Relaxed structures from a DFT study of gaseous OCH2CF3; name: 2,2,2-trifluoroethoxyl radical

They can include metastable forms and fragments. An ion may have rearranged or come apart. Learned potentials proposed many of the starting structures.

The neutral form of the molecule with SMILES [O]CC(F)(F)F (2 C, 3 F, 2 H and 1 O atoms, doublet), relaxed in ωB97X-D3(BJ):
8
pbc="F F F"
O -1.414 -1.127 -0.194
C -0.77 0.068 -0.138
C 0.73 -0.044 0.13
F 1.277 1.185 0.181
F 1.353 -0.733 -0.836
F 0.977 -0.654 1.297
H -0.925 0.61 -1.085
H -1.228 0.694 0.645

The cation of the molecule with SMILES [O]CC(F)(F)F (2 C, 3 F, 2 H and 1 O atoms, charge +1, singlet), relaxed in ωB97X-D3(BJ):
8
pbc="F F F"
O 0.353 0.331 0.589
C 1.341 0.1 -0.122
C -1.071 -0.051 0.155
F -1.71 1.068 0.158
F -1.463 -0.88 1.061
F -1 -0.592 -1.029
H 2.305 0.412 0.284
H 1.245 -0.388 -1.096

The anion of the molecule with SMILES [O]CC(F)(F)F (2 C, 3 F, 2 H and 1 O atoms, charge -1, singlet), relaxed in ωB97X-D3(BJ):
8
pbc="F F F"
O -1.561 -0.976 0.261
C -0.836 0.116 0.073
C 0.681 -0.133 -0.055
F 1.386 1.034 -0.244
F 1.018 -0.924 -1.103
F 1.235 -0.711 1.038
H -1.05 0.705 -0.866
H -0.872 0.889 0.895
